Relaxed crystal structures

Fe5Ti9O26 (P-1), relaxed in r2SCAN+U:
{"group": "P-1", "cell": {"a": 5.521, "b": 7.111, "c": 11.293, "alpha": 83.76, "beta": 90.63, "gamma": 108.62}, "sites": [["Fe", "1a", 0, 0, 0], ["Ti", "1c", 0, 0.5, 0], ["Ti", "2i", 0.389, 0.2327, 0.1514], ["Ti", "2i", 0.3978, 0.7356, 0.1506], ["Ti", "2i", 0.7906, 0.4899, 0.3008], ["Ti", "2i", 0.7837, 0.9894, 0.2972], ["Fe", "2i", 0.2143, 0.7168, 0.4512], ["Fe", "2i", 0.2084, 0.2168, 0.4448], ["O", "2i", 0.7456, 0.9009, 0.1428], ["O", "2i", 0.1455, 0.1331, 0.2846], ["O", "2i", 0.5586, 0.3532, 0.4376], ["O", "2i", 0.6425, 0.3359, 0.0111], ["O", "2i", 0.0316, 0.5683, 0.164], ["O", "2i", 0.4233, 0.8139, 0.3104], ["O", "2i", 0.7929, 0.0439, 0.4675], ["O", "2i", 0.2708, 0.9709, 0.0948], ["O", "2i", 0.6739, 0.2124, 0.2462], ["O", "2i", 0.0532, 0.4331, 0.4038], ["O", "2i", 0.1098, 0.2599, 0.0464], ["O", "2i", 0.5005, 0.5011, 0.2028], ["O", "2i", 0.8724, 0.7375, 0.3712]]}

Fe5Ti3O14 (Cm), relaxed in r2SCAN+U:
{"group": "Cm", "cell": {"a": 9.828, "b": 3.759, "c": 13.577, "beta": 94.74}, "sites": [["Fe", "2a", 0.1447, 0, 0.0467], ["Fe", "2a", 0.8522, 0, 0.9531], ["Fe", "2a", 0.8349, 0, 0.1801], ["Fe", "2a", 0.1621, 0, 0.8211], ["Fe", "2a", 0.1751, 0, 0.3131], ["Ti", "2a", 0.8211, 0, 0.6792], ["Ti", "2a", 0.9001, 0, 0.4044], ["Ti", "2a", 0.0884, 0, 0.5861], ["O", "2a", 0.9611, 0, 0.0845], ["O", "2a", 0.0358, 0, 0.9194], ["O", "2a", 0.7001, 0, 0.0566], ["O", "2a", 0.2957, 0, 0.9454], ["O", "2a", 0.2615, 0, 0.1792], ["O", "2a", 0.7366, 0, 0.8109], ["O", "2a", 0.9812, 0, 0.2777], ["O", "2a", 0.0061, 0, 0.7206], ["O", "2a", 0.727, 0, 0.3061], ["O", "2a", 0.2717, 0, 0.6817], ["O", "2a", 0.091, 0, 0.4478], ["O", "2a", 0.8967, 0, 0.5512], ["O", "2a", 0.3568, 0, 0.4016], ["O", "2a", 0.6349, 0, 0.5993]]}

Fe2Ti2O7 (Cm), relaxed in r2SCAN+U:
{"group": "Cm", "cell": {"a": 9.87, "b": 3.722, "c": 13.752, "beta": 94.89}, "sites": [["Ti", "2a", 0.1447, 0, 0.0467], ["Fe", "2a", 0.8635, 0, 0.9515], ["Fe", "2a", 0.8394, 0, 0.1836], ["Fe", "2a", 0.1725, 0, 0.8202], ["Fe", "2a", 0.1799, 0, 0.32], ["Ti", "2a", 0.833, 0, 0.6787], ["Ti", "2a", 0.9091, 0, 0.4056], ["Ti", "2a", 0.0969, 0, 0.5874], ["O", "2a", 0.9704, 0, 0.0838], ["O", "2a", 0.0454, 0, 0.9163], ["O", "2a", 0.6968, 0, 0.0512], ["O", "2a", 0.3032, 0, 0.9478], ["O", "2a", 0.2633, 0, 0.1766], ["O", "2a", 0.7485, 0, 0.8116], ["O", "2a", 0.9892, 0, 0.2815], ["O", "2a", 0.0167, 0, 0.7198], ["O", "2a", 0.7338, 0, 0.3108], ["O", "2a", 0.2816, 0, 0.683], ["O", "2a", 0.0992, 0, 0.4506], ["O", "2a", 0.9062, 0, 0.5529], ["O", "2a", 0.3643, 0, 0.4048], ["O", "2a", 0.6457, 0, 0.6004]]}

FeTi2O6 (Fddd), relaxed in r2SCAN+U:
{"group": "Fddd", "origin": 1, "cell": {"a": 5.422, "b": 16.243, "c": 9.276}, "sites": [["Fe", "8a", 0, 0, 0], ["Ti", "16f", 0, 0.337, 0], ["O", "16g", 0, 0, 0.1991], ["O", "32h", -0.0031, 0.334, 0.2118]]}

FeTi2O4 (C2/c), relaxed in r2SCAN+U:
{"group": "C2/c", "cell": {"a": 8.471, "b": 8.58, "c": 6.082, "beta": 133.95}, "sites": [["Fe", "4e", 0, 0.376, 0.25], ["Ti", "4a", 0, 0, 0], ["Ti", "4c", 0.25, 0.25, 0], ["O", "8f", 0.0192, 0.2437, 0.5439], ["O", "8f", 0.2256, 0.0059, 0.9777]]}
